Relaxed structures: MgTiO3

In MgTiO3, one Ti atom in 8 was replaced by Ge, As or Sr. All runs used one cell of 40 atoms, in which the atoms and the lattice relaxed.

Ge substituting for Ti in MgTiO3 (R3c), 1 in 8, relaxed in r2SCAN (VASP):
{"group": "R3", "cell": {"a": 10.116, "c": 13.655}, "sites": [["Ge", "3a", 0, 0, 0.7896], ["Mg", "3a", 0, 0, 0.4991], ["Mg", "3a", 0, 0, 0.9989], ["Mg", "9b", 0.0022, 0.5015, 0.4988], ["Mg", "9b", 0.1675, 0.3352, 0.3341], ["O", "9b", 0.0203, 0.1739, 0.2254], ["O", "9b", 0.021, 0.8494, 0.7271], ["O", "9b", 0.0219, 0.6747, 0.2265], ["O", "9b", 0.0221, 0.3491, 0.7241], ["O", "9b", 0.1521, 0.4787, 0.2249], ["O", "9b", 0.1526, 0.6744, 0.7252], ["O", "9b", 0.1573, 0.0164, 0.8888], ["O", "9b", 0.1595, 0.1461, 0.3925], ["Ti", "3a", 0, 0, 0.2856], ["Ti", "9b", 0.0004, 0.5004, 0.786], ["Ti", "9b", 0.002, 0.5017, 0.2864]]}

Ge substituting for Ti in MgTiO3 (R3c), 1 in 8, relaxed in PBEsol (Quantum ESPRESSO):
{"group": "R3", "cell": {"a": 10.129, "c": 13.633}, "sites": [["Ge", "3a", 0, 0, 0.7892], ["Mg", "3a", 0, 0, 0], ["Mg", "3a", 0, 0, 0.5], ["Mg", "9b", 0.0017, 0.5014, 0.4998], ["Mg", "9b", 0.1673, 0.3349, 0.335], ["O", "9b", 0.0216, 0.1734, 0.2251], ["O", "9b", 0.022, 0.85, 0.7268], ["O", "9b", 0.0231, 0.6742, 0.2263], ["O", "9b", 0.0232, 0.3508, 0.7238], ["O", "9b", 0.1504, 0.4776, 0.2246], ["O", "9b", 0.1509, 0.6738, 0.725], ["O", "9b", 0.1581, 0.0177, 0.8889], ["O", "9b", 0.16, 0.1447, 0.3922], ["Ti", "3a", 0, 0, 0.2853], ["Ti", "9b", 0.0004, 0.5004, 0.7857], ["Ti", "9b", 0.0022, 0.5018, 0.2862]]}

As substituting for Ti in MgTiO3 (R3c), 1 in 8, spin-polarized, relaxed in r2SCAN (VASP):
{"group": "R3", "cell": {"a": 10.137, "c": 13.805}, "sites": [["As", "3a", 0, 0, 0.7801], ["Mg", "3a", 0, 0, 0.4979], ["Mg", "3a", 0, 0, 0.9967], ["Mg", "9b", 0.0016, 0.5006, 0.9978], ["Mg", "9b", 0.1661, 0.8319, 0.8325], ["O", "9b", 0.0173, 0.8486, 0.7258], ["O", "9b", 0.0199, 0.3453, 0.727], ["O", "9b", 0.0215, 0.6731, 0.2256], ["O", "9b", 0.0216, 0.1735, 0.2252], ["O", "9b", 0.1511, 0.6746, 0.7258], ["O", "9b", 0.1545, 0.4794, 0.2256], ["O", "9b", 0.1597, 0.1453, 0.3917], ["O", "9b", 0.1639, 0.0097, 0.8967], ["Ti", "3a", 0, 0, 0.2853], ["Ti", "9b", 0.0006, 0.4984, 0.2853], ["Ti", "9b", 0.1667, 0.3337, 0.1189]]}

As substituting for Ti in MgTiO3 (R3c), 1 in 8, spin-polarized, relaxed in PBEsol (Quantum ESPRESSO):
{"group": "R3", "cell": {"a": 10.151, "c": 13.738}, "sites": [["As", "3a", 0, 0, 0.7856], ["Mg", "3a", 0, 0, 0.499], ["Mg", "3a", 0, 0, 0.9992], ["Mg", "9b", 0.0015, 0.5004, 0.9993], ["Mg", "9b", 0.1664, 0.8318, 0.8334], ["O", "9b", 0.0199, 0.8474, 0.7256], ["O", "9b", 0.0218, 0.3484, 0.7258], ["O", "9b", 0.0226, 0.1731, 0.225], ["O", "9b", 0.0229, 0.6732, 0.2251], ["O", "9b", 0.1502, 0.6735, 0.7253], ["O", "9b", 0.1523, 0.4782, 0.2252], ["O", "9b", 0.1601, 0.144, 0.3914], ["O", "9b", 0.163, 0.0133, 0.8941], ["Ti", "3a", 0, 0, 0.2851], ["Ti", "9b", 0.0024, 0.5004, 0.2859], ["Ti", "9b", 0.1665, 0.8329, 0.1186]]}

Sr substituting for Ti in MgTiO3 (R3c), 1 in 8, spin-polarized, relaxed in r2SCAN (VASP):
40
Lattice="0.0121 5.9371 4.6581 -5.1156 2.9685 -4.6713 -5.1276 -2.9894 4.6713" pbc="T T T"
Mg -7.669 1.547 -2.271
Mg -2.648 1.502 -2.302
O -4.499 1.42 -1.518
O -6.761 3.166 -1.494
O -4.111 4.316 -1.508
Ti -5.091 2.983 -0.684
Mg -5.141 0.108 -0.057
Mg -7.594 4.385 -0.089
Mg -2.593 4.388 -0.027
O -8.366 -0.049 0.834
O -6.024 1.716 0.819
O -3.577 2.776 0.785
O -5.73 4.358 0.807
O -6.087 7.26 0.794
O -3.318 -0.087 0.899
O -0.903 1.495 0.852
O -8.6 2.868 0.932
O -3.45 6.054 0.905
Ti -2.54 1.446 1.631
Ti -7.634 1.511 1.695
Ti -5.118 5.876 1.66
Mg -5.077 2.93 2.282
O -6.826 0.176 3.101
O -1.889 2.904 3.061
O -6.685 5.809 3.078
O -6.926 2.884 3.235
O -9.362 4.52 3.248
O -1.669 5.865 3.229
O -4.362 -1.489 3.318
O -4.127 1.411 3.254
O -4.296 4.566 3.264
Ti -2.539 4.431 3.907
Ti -7.675 4.453 3.894
Ti -5.185 0.042 3.997
O -5.935 1.03 5.417
O -6.478 4.772 5.448
O -2.879 3.2 5.46
Sr -5.101 3.028 6.089
Mg -5.135 -0.061 6.945
Mg -5.128 2.964 9.177

Sr substituting for Ti in MgTiO3 (R3c), 1 in 8, spin-polarized, relaxed in PBEsol (Quantum ESPRESSO):
40
Lattice="0.0114 5.9384 4.6535 -5.1231 2.9618 -4.6565 -5.1351 -2.9818 4.657" pbc="T T T"
Mg -5.117 5.881 -2.357
Mg -7.669 1.532 -2.289
Mg -2.648 1.494 -2.29
O -4.516 1.424 -1.513
O -6.768 3.177 -1.495
O -4.109 4.29 -1.506
Ti -5.111 2.978 -0.685
Mg -7.617 4.393 -0.058
Mg -5.141 0.095 -0.048
Mg -2.608 4.393 -0.02
O -8.375 -0.027 0.821
O -0.911 1.531 0.845
O -6.044 1.727 0.806
O -3.586 2.767 0.784
O -5.726 4.374 0.794
O -6.058 7.284 0.812
O -3.307 -0.066 0.905
O -8.623 2.854 0.925
O -3.453 6.063 0.906
Ti -2.551 1.46 1.632
Ti -5.128 5.9 1.644
Ti -7.648 1.502 1.675
Mg -5.094 2.948 2.284
O -6.815 0.183 3.083
O -1.902 2.91 3.052
O -6.691 5.791 3.06
O -4.14 1.399 3.235
O -6.949 2.886 3.224
O -4.286 4.582 3.249
O -4.37 -1.484 3.305
O -9.36 4.519 3.255
O -1.673 5.854 3.254
Ti -2.558 4.409 3.925
Ti -7.667 4.454 3.9
Ti -5.186 0.038 3.971
O -5.942 1.027 5.409
O -2.961 3.205 5.432
O -6.462 4.74 5.434
Sr -5.127 3.009 6.127
Mg -5.135 2.96 9.19
